Relaxed surfaces of Nb3Ti8SbO26 (P2/m)

Miller indices refer to the conventional cell with roughly a = 12.4 Å, b = 7.6 Å, c = 10.5 Å, beta = 100.9°. A slab's termination, or an adsorbate's site, needn't be the most stable one. Unless it was free, the lattice is the bulk crystal's, which may come from another functional.

A (001) slab with H2O added as an adsorbate (2 H, 6 Nb, 53 O, 2 Sb and 16 Ti atoms), relaxed in r2SCAN with the first 28 atoms held:
79
Lattice="7.5769 0 0 0 12.4346 0 0 0 23.4903" pbc="T T F"
O 7.574 8.156 6.09
O 1.894 5.955 6.249
O 5.677 5.956 6.249
O 3.784 8.23 6.217
O 1.896 1.958 6.34
O 5.676 1.958 6.341
O 3.785 4.304 6.406
O 7.574 4.319 6.358
O 1.887 10.446 6.36
O 5.685 10.446 6.358
O 7.574 12.073 6.44
O 3.786 12.098 6.461
Sb 7.574 6.296 6.611
Nb 7.574 10.033 6.742
Ti 1.906 0.159 6.841
Ti 5.666 0.159 6.842
Ti 1.943 3.718 6.8
Ti 5.628 3.719 6.8
Nb 3.786 6.441 6.75
Ti 3.786 10.109 6.772
O 1.877 0.127 8.543
O 5.696 0.126 8.543
O 1.888 3.837 8.495
O 5.684 3.838 8.495
O 3.785 6.46 8.493
O 7.574 6.473 8.464
O 7.575 9.922 8.496
O 3.788 10.003 8.482
Nb 7.574 6.314 10.364
Ti 3.796 10.021 10.382
Ti 1.921 0.188 10.495
Ti 5.623 0.186 10.496
O 1.924 1.989 10.492
O 5.615 1.989 10.486
Ti 1.927 3.785 10.485
Ti 5.622 3.786 10.486
O 3.775 4.271 10.479
O 7.568 4.281 10.471
O 1.899 5.979 10.491
O 5.657 5.96 10.492
O 3.798 8.205 10.493
O 7.516 8.207 10.512
O 1.895 10.433 10.502
O 5.661 10.45 10.518
O 3.776 12.133 10.503
O 7.569 12.13 10.529
Ti 3.791 6.399 10.597
Nb 0.004 10.092 10.677
O 1.869 3.853 12.449
O 1.895 0.152 12.485
O 5.663 0.164 12.485
O 5.687 3.845 12.45
O 3.777 6.412 12.511
O 7.568 6.472 12.481
O 3.749 9.95 12.479
O 0.014 9.953 12.579
Ti 1.901 3.817 14.149
Ti 1.929 0.266 14.178
Ti 5.614 0.265 14.177
Ti 5.649 3.814 14.15
Ti 3.775 6.312 14.217
Nb 7.564 6.356 14.232
Nb 3.77 9.981 14.219
O 3.775 4.318 14.535
Sb 7.558 10.132 14.46
O 7.563 4.326 14.558
O 1.876 5.964 14.641
O 5.674 5.964 14.638
O 3.773 12.117 14.58
O 7.562 12.118 14.612
O 1.894 2.023 14.658
O 5.653 2.022 14.661
O 5.644 10.461 14.697
O 3.768 8.192 14.782
O 1.897 10.472 14.763
O 7.56 8.221 14.897
H 7.555 9.1 16.788
O 7.558 10.072 16.764
H 0.868 10.347 17.022

A (001) slab with H2O added as an adsorbate (2 H, 6 Nb, 53 O, 2 Sb and 16 Ti atoms), relaxed in r2SCAN with the first 28 atoms held:
79
Lattice="7.5769 0 0 0 12.4346 0 0 0 23.4903" pbc="T T F"
O 7.574 8.156 6.09
O 1.894 5.955 6.249
O 5.677 5.956 6.249
O 3.784 8.23 6.217
O 1.896 1.958 6.34
O 5.676 1.958 6.341
O 3.785 4.304 6.406
O 7.574 4.319 6.358
O 1.887 10.446 6.36
O 5.685 10.446 6.358
O 7.574 12.073 6.44
O 3.786 12.098 6.461
Sb 7.574 6.296 6.611
Nb 7.574 10.033 6.742
Ti 1.906 0.159 6.841
Ti 5.666 0.159 6.842
Ti 1.943 3.718 6.8
Ti 5.628 3.719 6.8
Nb 3.786 6.441 6.75
Ti 3.786 10.109 6.772
O 1.877 0.127 8.543
O 5.696 0.126 8.543
O 1.888 3.837 8.495
O 5.684 3.838 8.495
O 3.785 6.46 8.493
O 7.574 6.473 8.464
O 7.575 9.922 8.496
O 3.788 10.003 8.482
Nb 0.007 6.321 10.389
Ti 3.799 10.017 10.385
Ti 1.933 0.194 10.501
Ti 5.627 0.192 10.504
O 1.943 1.99 10.49
O 5.618 1.99 10.488
Ti 1.936 3.791 10.48
Ti 5.635 3.79 10.483
O 3.787 4.278 10.471
O 7.575 4.278 10.473
O 1.906 5.967 10.491
O 5.67 5.97 10.503
O 0.002 8.209 10.501
O 3.795 8.208 10.49
O 1.907 10.444 10.493
O 5.666 10.447 10.494
O 3.785 12.14 10.514
O 7.575 12.139 10.518
Ti 3.797 6.395 10.595
Nb 0.009 10.104 10.61
O 1.889 3.842 12.437
O 5.694 3.835 12.442
O 1.888 0.144 12.496
O 5.683 0.146 12.496
O 3.769 6.413 12.495
O 0.012 6.487 12.533
O 3.779 9.949 12.497
O 7.573 9.955 12.515
Ti 1.917 3.816 14.135
Ti 5.666 3.812 14.14
Ti 1.943 0.264 14.19
Ti 5.621 0.259 14.192
Ti 3.787 6.302 14.203
Nb 3.78 9.973 14.238
Nb 7.569 6.359 14.305
Sb 7.57 10.132 14.364
O 0.005 4.325 14.53
O 3.794 4.302 14.52
O 1.915 5.948 14.644
O 5.675 5.96 14.606
O 3.779 12.109 14.589
O 7.576 12.103 14.638
O 1.906 2.022 14.657
O 5.669 2.016 14.66
O 1.892 10.455 14.743
O 5.672 10.477 14.733
O 3.785 8.183 14.782
O 7.557 8.292 14.922
O 0.09 6.341 16.763
H 1.026 6.158 16.912
H 0.003 7.295 16.889

A (001) slab with H2O added as an adsorbate (2 H, 6 Nb, 53 O, 2 Sb and 16 Ti atoms), relaxed in r2SCAN with the first 28 atoms held:
79
Lattice="7.5769 0 0 0 12.4346 0 0 0 23.4903" pbc="T T F"
O 7.574 8.156 6.09
O 1.894 5.955 6.249
O 5.677 5.956 6.249
O 3.784 8.23 6.217
O 1.896 1.958 6.34
O 5.676 1.958 6.341
O 3.785 4.304 6.406
O 7.574 4.319 6.358
O 1.887 10.446 6.36
O 5.685 10.446 6.358
O 7.574 12.073 6.44
O 3.786 12.098 6.461
Sb 7.574 6.296 6.611
Nb 7.574 10.033 6.742
Ti 1.906 0.159 6.841
Ti 5.666 0.159 6.842
Ti 1.943 3.718 6.8
Ti 5.628 3.719 6.8
Nb 3.786 6.441 6.75
Ti 3.786 10.109 6.772
O 1.877 0.127 8.543
O 5.696 0.126 8.543
O 1.888 3.837 8.495
O 5.684 3.838 8.495
O 3.785 6.46 8.493
O 7.574 6.473 8.464
O 7.575 9.922 8.496
O 3.788 10.003 8.482
Nb 7.573 6.307 10.352
Ti 3.793 10.029 10.381
Ti 1.929 0.177 10.485
Ti 5.641 0.176 10.488
O 1.939 1.986 10.473
O 5.634 1.986 10.469
Ti 1.945 3.777 10.477
Ti 5.63 3.776 10.478
O 3.785 4.265 10.47
O 7.573 4.28 10.482
O 1.906 5.971 10.491
O 5.662 5.97 10.491
O 3.789 8.201 10.495
O 7.569 8.206 10.548
O 1.894 10.43 10.537
O 3.788 12.114 10.481
Ti 3.785 6.405 10.589
O 5.678 10.43 10.557
O -0.001 12.112 10.552
Nb 0.006 10.077 10.794
O 1.903 3.836 12.447
O 5.661 3.835 12.448
O 1.928 0.192 12.459
O 5.651 0.204 12.461
O 3.783 6.409 12.521
O 7.57 6.442 12.469
O 3.76 9.957 12.467
O 0.026 9.915 12.703
Ti 1.95 3.789 14.145
Ti 5.609 3.789 14.146
Ti 1.96 0.282 14.152
Ti 5.621 0.282 14.155
Nb 7.569 6.202 14.199
Ti 3.782 6.34 14.223
Nb 3.787 10.006 14.205
O 3.778 4.328 14.548
O 7.57 4.266 14.513
Sb 7.575 10.252 14.606
O 5.642 10.527 14.638
O 0.004 12.228 14.558
O 3.79 12.154 14.553
O 1.944 2.034 14.676
O 5.626 2.035 14.679
O 1.876 5.964 14.651
O 5.68 5.951 14.652
O 1.939 10.542 14.712
O 3.783 8.204 14.769
O 7.537 8.168 14.951
H 7.52 8.259 15.922
O 7.513 10.1 16.578
H 0.741 10.478 16.946

A (001) slab with H2O added as an adsorbate (2 H, 6 Nb, 53 O, 2 Sb and 16 Ti atoms), relaxed in r2SCAN with the first 28 atoms held:
79
Lattice="7.5769 0 0 0 12.4346 0 0 0 23.4903" pbc="T T F"
O 7.574 8.156 6.09
O 1.894 5.955 6.249
O 5.677 5.956 6.249
O 3.784 8.23 6.217
O 1.896 1.958 6.34
O 5.676 1.958 6.341
O 3.785 4.304 6.406
O 7.574 4.319 6.358
O 1.887 10.446 6.36
O 5.685 10.446 6.358
O 7.574 12.073 6.44
O 3.786 12.098 6.461
Sb 7.574 6.296 6.611
Nb 7.574 10.033 6.742
Ti 1.906 0.159 6.841
Ti 5.666 0.159 6.842
Ti 1.943 3.718 6.8
Ti 5.628 3.719 6.8
Nb 3.786 6.441 6.75
Ti 3.786 10.109 6.772
O 1.877 0.127 8.543
O 5.696 0.126 8.543
O 1.888 3.837 8.495
O 5.684 3.838 8.495
O 3.785 6.46 8.493
O 7.574 6.473 8.464
O 7.575 9.922 8.496
O 3.788 10.003 8.482
Nb 7.574 6.311 10.365
Ti 3.793 10.021 10.382
Ti 1.933 0.185 10.494
Ti 5.636 0.185 10.497
O 1.944 1.988 10.491
O 5.626 1.987 10.489
Ti 1.941 3.785 10.485
Ti 5.634 3.783 10.486
O 3.785 4.269 10.478
O 7.573 4.277 10.471
O 1.906 5.967 10.491
O 5.664 5.968 10.491
O 3.789 8.204 10.492
O 7.574 8.206 10.512
O 1.903 10.441 10.502
O 5.671 10.439 10.517
O 3.787 12.13 10.503
O 7.576 12.131 10.528
Ti 3.787 6.398 10.596
Nb 0.005 10.09 10.678
O 1.876 3.849 12.449
O 5.693 3.845 12.45
O 1.901 0.15 12.483
O 5.674 0.157 12.487
O 3.783 6.41 12.51
O 7.573 6.469 12.48
O 3.765 9.946 12.481
O 0.021 9.951 12.583
Ti 1.909 3.813 14.149
Ti 1.942 0.264 14.176
Ti 5.63 0.26 14.181
Ti 5.659 3.81 14.15
Ti 3.784 6.305 14.216
Nb 7.571 6.353 14.231
Nb 3.787 9.974 14.221
O 3.783 4.313 14.534
Sb 7.571 10.125 14.465
O 7.572 4.323 14.557
O 1.885 5.959 14.638
O 5.681 5.958 14.636
O 0.002 12.112 14.617
O 3.784 12.113 14.579
O 1.902 2.02 14.658
O 5.667 2.018 14.662
O 5.66 10.463 14.705
O 3.782 8.185 14.783
O 1.913 10.464 14.764
O 7.566 8.217 14.896
O 0.043 10.086 16.778
H 0.069 9.118 16.854
H 0.938 10.388 16.985

A (001) slab with NH3 added as an adsorbate (3 H, 1 N, 6 Nb, 52 O, 2 Sb and 16 Ti atoms), relaxed in r2SCAN with the first 28 atoms held:
80
Lattice="7.5769 0 0 0 12.4346 0 0 0 23.4903" pbc="T T F"
O 7.574 8.156 6.09
O 1.894 5.955 6.249
O 5.677 5.956 6.249
O 3.784 8.23 6.217
O 1.896 1.958 6.34
O 5.676 1.958 6.341
O 3.785 4.304 6.406
O 7.574 4.319 6.358
O 1.887 10.446 6.36
O 5.685 10.446 6.358
O 7.574 12.073 6.44
O 3.786 12.098 6.461
Sb 7.574 6.296 6.611
Nb 7.574 10.033 6.742
Ti 1.906 0.159 6.841
Ti 5.666 0.159 6.842
Ti 1.943 3.718 6.8
Ti 5.628 3.719 6.8
Nb 3.786 6.441 6.75
Ti 3.786 10.109 6.772
O 1.877 0.127 8.543
O 5.696 0.126 8.543
O 1.888 3.837 8.495
O 5.684 3.838 8.495
O 3.785 6.46 8.493
O 7.574 6.473 8.464
O 7.575 9.922 8.496
O 3.788 10.003 8.482
Nb 0 6.311 10.365
Ti 3.796 10.02 10.38
Ti 1.928 0.184 10.491
Ti 5.632 0.183 10.491
O 1.94 1.987 10.488
O 5.622 1.987 10.484
Ti 1.938 3.782 10.484
Ti 5.633 3.783 10.485
O 3.784 4.268 10.481
O 7.574 4.277 10.47
O 1.907 5.97 10.492
O 5.664 5.964 10.489
O 3.793 8.202 10.492
O 7.567 8.207 10.525
O 1.901 10.435 10.516
O 5.67 10.442 10.515
O 3.784 12.128 10.502
O 7.576 12.129 10.527
Ti 3.79 6.397 10.595
Nb 0.006 10.091 10.702
O 1.9 0.156 12.481
O 5.678 0.165 12.481
O 1.877 3.843 12.451
O 5.698 3.836 12.453
O 3.79 6.409 12.512
O 7.571 6.449 12.476
O 3.779 9.944 12.477
O 0.001 9.972 12.605
Ti 1.946 0.263 14.173
Ti 5.637 0.26 14.173
Ti 1.912 3.81 14.151
Ti 5.665 3.806 14.153
Ti 3.79 6.301 14.216
Nb 7.576 6.347 14.228
Nb 3.788 9.975 14.216
O 3.789 4.309 14.539
Sb 0.002 10.117 14.501
O 0 4.312 14.566
O 5.686 5.949 14.642
O 1.891 5.95 14.638
O 0.005 12.121 14.629
O 3.791 12.118 14.58
O 1.908 2.017 14.672
O 5.672 2.013 14.675
O 1.925 10.465 14.746
O 5.654 10.47 14.737
O 3.794 8.186 14.79
O 0.004 8.199 14.867
N 7.561 10.168 16.768
H 6.787 9.603 17.097
H 0.859 9.78 17.099
H 7.458 11.124 17.09

A (001) slab with NH3 added as an adsorbate (3 H, 1 N, 6 Nb, 52 O, 2 Sb and 16 Ti atoms), relaxed in r2SCAN with the first 28 atoms held:
80
Lattice="7.5769 0 0 0 12.4346 0 0 0 23.4903" pbc="T T F"
O 7.574 8.156 6.09
O 1.894 5.955 6.249
O 5.677 5.956 6.249
O 3.784 8.23 6.217
O 1.896 1.958 6.34
O 5.676 1.958 6.341
O 3.785 4.304 6.406
O 7.574 4.319 6.358
O 1.887 10.446 6.36
O 5.685 10.446 6.358
O 7.574 12.073 6.44
O 3.786 12.098 6.461
Sb 7.574 6.296 6.611
Nb 7.574 10.033 6.742
Ti 1.906 0.159 6.841
Ti 5.666 0.159 6.842
Ti 1.943 3.718 6.8
Ti 5.628 3.719 6.8
Nb 3.786 6.441 6.75
Ti 3.786 10.109 6.772
O 1.877 0.127 8.543
O 5.696 0.126 8.543
O 1.888 3.837 8.495
O 5.684 3.838 8.495
O 3.785 6.46 8.493
O 7.574 6.473 8.464
O 7.575 9.922 8.496
O 3.788 10.003 8.482
Nb 7.561 6.323 10.398
Ti 3.776 10.018 10.383
Ti 1.941 0.195 10.501
Ti 5.637 0.194 10.501
O 1.955 1.99 10.487
O 5.632 1.989 10.487
Ti 1.944 3.793 10.478
Ti 5.645 3.791 10.479
O 3.788 4.279 10.468
O 7.573 4.278 10.47
O 1.904 5.967 10.497
O 5.666 5.97 10.494
O 3.779 8.209 10.492
O 7.575 8.211 10.508
O 1.907 10.447 10.491
O 5.665 10.447 10.492
O 3.788 12.14 10.516
O 7.575 12.143 10.516
Ti 3.771 6.395 10.59
Nb 7.568 10.106 10.607
O 1.882 3.832 12.436
O 5.687 3.835 12.435
O 5.68 0.147 12.497
O 1.886 0.151 12.497
O 3.789 6.41 12.494
O 7.573 6.473 12.536
O 3.786 9.949 12.499
O 7.574 9.975 12.512
Ti 1.907 3.812 14.134
Ti 5.665 3.811 14.134
Ti 1.942 0.265 14.191
Ti 5.618 0.262 14.191
Ti 3.786 6.293 14.199
Nb 3.781 9.972 14.239
Nb 7.574 6.369 14.321
Sb 7.569 10.137 14.361
O 3.786 4.295 14.523
O 7.573 4.307 14.541
O 1.906 5.939 14.621
O 5.664 5.939 14.622
O 3.78 12.109 14.591
O 7.572 12.106 14.64
O 1.898 2.019 14.671
O 5.668 2.017 14.668
O 1.892 10.466 14.742
O 5.67 10.47 14.744
O 3.786 8.18 14.785
O 7.571 8.294 14.886
N 7.567 6.276 16.764
H 7.551 5.32 17.098
H 0.813 6.735 17.135
H 6.751 6.757 17.121

A (001) slab with NH3 added as an adsorbate (3 H, 1 N, 6 Nb, 52 O, 2 Sb and 16 Ti atoms), relaxed in r2SCAN with the first 28 atoms held:
80
Lattice="7.5769 0 0 0 12.4346 0 0 0 23.4903" pbc="T T F"
O 7.574 8.156 6.09
O 1.894 5.955 6.249
O 5.677 5.956 6.249
O 3.784 8.23 6.217
O 1.896 1.958 6.34
O 5.676 1.958 6.341
O 3.785 4.304 6.406
O 7.574 4.319 6.358
O 1.887 10.446 6.36
O 5.685 10.446 6.358
O 7.574 12.073 6.44
O 3.786 12.098 6.461
Sb 7.574 6.296 6.611
Nb 7.574 10.033 6.742
Ti 1.906 0.159 6.841
Ti 5.666 0.159 6.842
Ti 1.943 3.718 6.8
Ti 5.628 3.719 6.8
Nb 3.786 6.441 6.75
Ti 3.786 10.109 6.772
O 1.877 0.127 8.543
O 5.696 0.126 8.543
O 1.888 3.837 8.495
O 5.684 3.838 8.495
O 3.785 6.46 8.493
O 7.574 6.473 8.464
O 7.575 9.922 8.496
O 3.788 10.003 8.482
Nb 7.574 6.316 10.367
Ti 3.793 10.016 10.424
Ti 1.93 0.191 10.496
Ti 5.624 0.189 10.497
O 1.938 1.991 10.489
O 5.61 1.991 10.487
Ti 1.931 3.787 10.485
Ti 5.63 3.786 10.485
O 3.779 4.273 10.476
O 7.568 4.275 10.471
O 1.9 5.968 10.493
O 5.664 5.966 10.492
O 3.786 8.207 10.514
O 7.549 8.204 10.487
O 1.905 10.443 10.503
O 5.662 10.449 10.5
O 3.781 12.141 10.514
O 7.572 12.133 10.512
Ti 3.787 6.39 10.594
Nb 0.002 10.098 10.604
O 1.881 0.157 12.482
O 5.689 0.16 12.483
O 1.872 3.847 12.45
O 5.695 3.846 12.451
O 3.784 6.381 12.497
O 7.57 6.492 12.496
O 7.569 9.926 12.507
O 3.788 9.976 12.555
Ti 1.944 0.268 14.176
Ti 5.623 0.267 14.176
Ti 1.899 3.817 14.151
Ti 5.666 3.816 14.151
Ti 3.784 6.284 14.204
Nb 7.571 6.384 14.247
Nb 3.785 9.958 14.324
Sb 7.572 10.129 14.351
O 3.783 4.303 14.538
O 7.572 4.342 14.557
O 1.881 5.965 14.638
O 5.685 5.961 14.639
O 3.782 12.147 14.585
O 7.576 12.111 14.619
O 1.885 2.024 14.664
O 5.681 2.023 14.665
O 1.873 10.473 14.73
O 5.695 10.482 14.734
O 3.788 8.139 14.76
O 7.57 8.269 14.909
N 3.772 10.105 16.791
H 2.909 9.705 17.14
H 3.839 11.06 17.122
H 4.542 9.574 17.18

A (001) slab with NH3 added as an adsorbate (3 H, 1 N, 6 Nb, 52 O, 2 Sb and 16 Ti atoms), relaxed in r2SCAN with the first 28 atoms held:
80
Lattice="7.5769 0 0 0 12.4346 0 0 0 23.4903" pbc="T T F"
O 7.574 8.156 6.09
O 1.894 5.955 6.249
O 5.677 5.956 6.249
O 3.784 8.23 6.217
O 1.896 1.958 6.34
O 5.676 1.958 6.341
O 3.785 4.304 6.406
O 7.574 4.319 6.358
O 1.887 10.446 6.36
O 5.685 10.446 6.358
O 7.574 12.073 6.44
O 3.786 12.098 6.461
Sb 7.574 6.296 6.611
Nb 7.574 10.033 6.742
Ti 1.906 0.159 6.841
Ti 5.666 0.159 6.842
Ti 1.943 3.718 6.8
Ti 5.628 3.719 6.8
Nb 3.786 6.441 6.75
Ti 3.786 10.109 6.772
O 1.877 0.127 8.543
O 5.696 0.126 8.543
O 1.888 3.837 8.495
O 5.684 3.838 8.495
O 3.785 6.46 8.493
O 7.574 6.473 8.464
O 7.575 9.922 8.496
O 3.788 10.003 8.482
Nb 0.009 6.314 10.368
Ti 3.797 10.022 10.379
Ti 5.626 0.189 10.495
O 1.94 1.987 10.525
O 5.618 1.991 10.492
Ti 1.938 3.785 10.476
Ti 5.634 3.788 10.481
O 3.786 4.275 10.473
O 7.571 4.278 10.465
O 1.907 5.976 10.488
O 5.667 5.968 10.495
O 3.793 8.207 10.49
O 7.558 8.204 10.486
O 1.903 10.441 10.499
O 5.666 10.449 10.485
O 3.783 12.134 10.526
O 7.575 12.134 10.53
Ti 1.926 0.185 10.562
Ti 3.801 6.399 10.596
Nb 0.004 10.096 10.607
O 1.878 3.909 12.429
O 1.891 0.114 12.545
O 5.699 0.153 12.485
O 5.701 3.848 12.454
O 3.794 6.418 12.509
O 7.574 6.501 12.493
O 3.796 9.945 12.484
O 7.566 9.918 12.513
Ti 1.919 3.871 14.127
Ti 5.651 0.264 14.177
Ti 5.674 3.826 14.151
Ti 3.802 6.327 14.216
Nb 7.576 6.392 14.246
Nb 3.796 9.979 14.223
Ti 1.963 0.29 14.274
Sb 0.008 10.114 14.359
O 3.798 4.335 14.537
O 1.92 2.078 14.607
O 0.006 4.355 14.559
O 1.896 5.988 14.634
O 5.695 5.977 14.64
O 3.824 12.102 14.578
O 7.566 12.085 14.625
O 5.689 2.025 14.675
O 1.905 10.411 14.738
O 5.689 10.445 14.738
O 3.814 8.191 14.782
O 0 8.259 14.914
N 1.938 0.264 16.646
H 2.768 0.768 16.934
H 1.13 0.791 16.956
H 1.934 11.798 17.11

A (001) slab with NH3 added as an adsorbate (3 H, 1 N, 6 Nb, 52 O, 2 Sb and 16 Ti atoms), relaxed in r2SCAN with the first 28 atoms held:
80
Lattice="7.5769 0 0 0 12.4346 0 0 0 23.4903" pbc="T T F"
O 7.574 8.156 6.09
O 1.894 5.955 6.249
O 5.677 5.956 6.249
O 3.784 8.23 6.217
O 1.896 1.958 6.34
O 5.676 1.958 6.341
O 3.785 4.304 6.406
O 7.574 4.319 6.358
O 1.887 10.446 6.36
O 5.685 10.446 6.358
O 7.574 12.073 6.44
O 3.786 12.098 6.461
Sb 7.574 6.296 6.611
Nb 7.574 10.033 6.742
Ti 1.906 0.159 6.841
Ti 5.666 0.159 6.842
Ti 1.943 3.718 6.8
Ti 5.628 3.719 6.8
Nb 3.786 6.441 6.75
Ti 3.786 10.109 6.772
O 1.877 0.127 8.543
O 5.696 0.126 8.543
O 1.888 3.837 8.495
O 5.684 3.838 8.495
O 3.785 6.46 8.493
O 7.574 6.473 8.464
O 7.575 9.922 8.496
O 3.788 10.003 8.482
Nb 0.002 6.312 10.364
Ti 3.8 10.02 10.367
Ti 1.933 0.183 10.487
Ti 5.642 0.181 10.481
O 1.945 1.986 10.48
O 5.635 1.981 10.48
Ti 1.941 3.783 10.477
Ti 5.637 3.781 10.484
O 3.787 4.264 10.477
O 7.574 4.28 10.462
O 1.909 5.972 10.479
O 5.665 5.96 10.481
O 3.808 8.202 10.491
O 1.898 10.432 10.514
O 3.788 12.117 10.493
O 7.572 12.12 10.545
Ti 3.793 6.395 10.582
O 7.559 8.215 10.56
O 5.679 10.426 10.583
Nb 0.019 10.087 10.795
O 1.869 3.85 12.435
O 5.699 3.82 12.447
O 1.891 0.174 12.468
O 5.648 0.175 12.483
O 3.791 6.392 12.499
O 7.566 6.411 12.459
O 3.679 9.939 12.462
O 0.102 9.982 12.71
Ti 1.905 3.83 14.134
Ti 5.662 3.789 14.148
Ti 1.901 0.317 14.162
Ti 5.603 0.253 14.168
Ti 3.794 6.271 14.201
Nb 7.565 6.315 14.213
Nb 3.824 9.942 14.186
O 3.782 4.289 14.518
O 7.574 4.282 14.562
O 1.89 5.937 14.615
O 5.675 5.901 14.624
Sb 7.494 10.081 14.631
O 5.602 10.512 14.647
O 0.023 12.099 14.604
O 3.716 12.092 14.555
O 1.897 2.039 14.66
O 5.648 1.996 14.681
O 7.508 8.139 14.817
O 3.844 8.167 14.756
O 1.952 10.311 14.947
H 1.799 10.263 15.935
N 0.134 10.155 16.679
H 7.314 9.331 17.116
H 7.269 10.977 17.075

A (001) slab with NH3 added as an adsorbate (3 H, 1 N, 6 Nb, 52 O, 2 Sb and 16 Ti atoms), relaxed in r2SCAN with the first 28 atoms held:
80
Lattice="7.5769 0 0 0 12.4346 0 0 0 23.4903" pbc="T T F"
O 7.574 8.156 6.09
O 1.894 5.955 6.249
O 5.677 5.956 6.249
O 3.784 8.23 6.217
O 1.896 1.958 6.34
O 5.676 1.958 6.341
O 3.785 4.304 6.406
O 7.574 4.319 6.358
O 1.887 10.446 6.36
O 5.685 10.446 6.358
O 7.574 12.073 6.44
O 3.786 12.098 6.461
Sb 7.574 6.296 6.611
Nb 7.574 10.033 6.742
Ti 1.906 0.159 6.841
Ti 5.666 0.159 6.842
Ti 1.943 3.718 6.8
Ti 5.628 3.719 6.8
Nb 3.786 6.441 6.75
Ti 3.786 10.109 6.772
O 1.877 0.127 8.543
O 5.696 0.126 8.543
O 1.888 3.837 8.495
O 5.684 3.838 8.495
O 3.785 6.46 8.493
O 7.574 6.473 8.464
O 7.575 9.922 8.496
O 3.788 10.003 8.482
Nb 7.573 6.311 10.364
Ti 3.791 10.022 10.379
Ti 1.929 0.185 10.491
Ti 5.634 0.183 10.491
O 1.943 1.987 10.488
O 5.626 1.987 10.486
Ti 1.94 3.784 10.485
Ti 5.634 3.782 10.485
O 3.785 4.268 10.481
O 7.573 4.277 10.47
O 1.907 5.967 10.49
O 5.664 5.967 10.49
O 3.788 8.203 10.492
O 7.572 8.207 10.525
O 1.902 10.437 10.514
O 5.671 10.441 10.514
O 3.785 12.128 10.501
O 7.576 12.13 10.528
Ti 3.785 6.399 10.594
Nb 0.001 10.09 10.699
O 1.901 0.159 12.482
O 5.672 0.16 12.48
O 1.875 3.84 12.451
O 5.695 3.839 12.451
O 3.786 6.409 12.511
O 7.575 6.449 12.474
O 3.786 9.943 12.477
O -0.001 9.972 12.603
Ti 1.941 0.261 14.173
Ti 5.632 0.262 14.172
Ti 1.909 3.807 14.151
Ti 5.663 3.807 14.151
Ti 3.786 6.302 14.216
Nb 7.575 6.347 14.226
Nb 3.786 9.975 14.216
O 3.786 4.309 14.537
Sb 7.575 10.116 14.498
O 7.574 4.311 14.565
O 1.889 5.949 14.639
O 5.683 5.95 14.638
O 3.787 12.117 14.58
O 7.574 12.121 14.626
O 1.905 2.015 14.674
O 5.668 2.015 14.673
O 1.92 10.468 14.742
O 5.651 10.467 14.739
O 3.785 8.186 14.792
O 7.576 8.199 14.863
N 7.573 10.161 16.767
H 0.82 9.675 17.101
H 6.741 9.684 17.096
H -0.001 11.121 17.093

A (001) slab (6 Nb, 52 O, 2 Sb and 16 Ti atoms), relaxed in r2SCAN with the first 28 atoms held:
76
Lattice="7.5769 0 0 0 12.4346 0 0 0 23.4903" pbc="T T F"
O 7.574 8.156 6.09
O 1.894 5.955 6.249
O 5.677 5.956 6.249
O 3.784 8.23 6.217
O 1.896 1.958 6.34
O 5.676 1.958 6.341
O 3.785 4.304 6.406
O 7.574 4.319 6.358
O 1.887 10.446 6.36
O 5.685 10.446 6.358
O 7.574 12.073 6.44
O 3.786 12.098 6.461
Sb 7.574 6.296 6.611
Nb 7.574 10.033 6.742
Ti 1.906 0.159 6.841
Ti 5.666 0.159 6.842
Ti 1.943 3.718 6.8
Ti 5.628 3.719 6.8
Nb 3.786 6.441 6.75
Ti 3.786 10.109 6.772
O 1.877 0.127 8.543
O 5.696 0.126 8.543
O 1.888 3.837 8.495
O 5.684 3.838 8.495
O 3.785 6.46 8.493
O 7.574 6.473 8.464
O 7.575 9.922 8.496
O 3.788 10.003 8.482
Nb 7.572 6.314 10.37
Ti 3.789 10.019 10.387
Ti 1.935 0.191 10.503
Ti 5.633 0.189 10.504
O 1.948 1.989 10.496
O 5.624 1.989 10.495
Ti 1.941 3.789 10.488
Ti 5.636 3.787 10.488
O 3.786 4.274 10.478
O 7.573 4.278 10.47
O 1.905 5.968 10.494
O 5.666 5.97 10.494
O 3.787 8.206 10.496
O 7.574 8.207 10.496
O 1.906 10.443 10.496
O 5.667 10.445 10.496
O 3.786 12.137 10.513
O 7.576 12.135 10.52
Ti 3.784 6.397 10.604
Nb 0.001 10.097 10.62
O 1.875 3.853 12.448
O 5.697 3.853 12.448
O 1.889 0.14 12.495
O 5.685 0.141 12.495
O 3.785 6.409 12.509
O 7.575 6.49 12.494
O 7.575 9.942 12.526
O 3.786 9.952 12.498
Ti 1.907 3.82 14.149
Ti 5.666 3.82 14.15
Ti 1.944 0.26 14.19
Ti 5.629 0.261 14.191
Ti 3.786 6.305 14.219
Nb 7.575 6.379 14.248
Nb 3.786 9.973 14.24
Sb 7.575 10.117 14.38
O 3.786 4.315 14.529
O 1.896 2.021 14.649
O 7.575 4.339 14.551
O 1.888 5.967 14.632
O 5.685 5.966 14.632
O 3.787 12.11 14.584
O 7.575 12.094 14.632
O 5.676 2.021 14.65
O 1.895 10.458 14.742
O 5.678 10.459 14.741
O 3.787 8.184 14.773
O 7.575 8.257 14.898
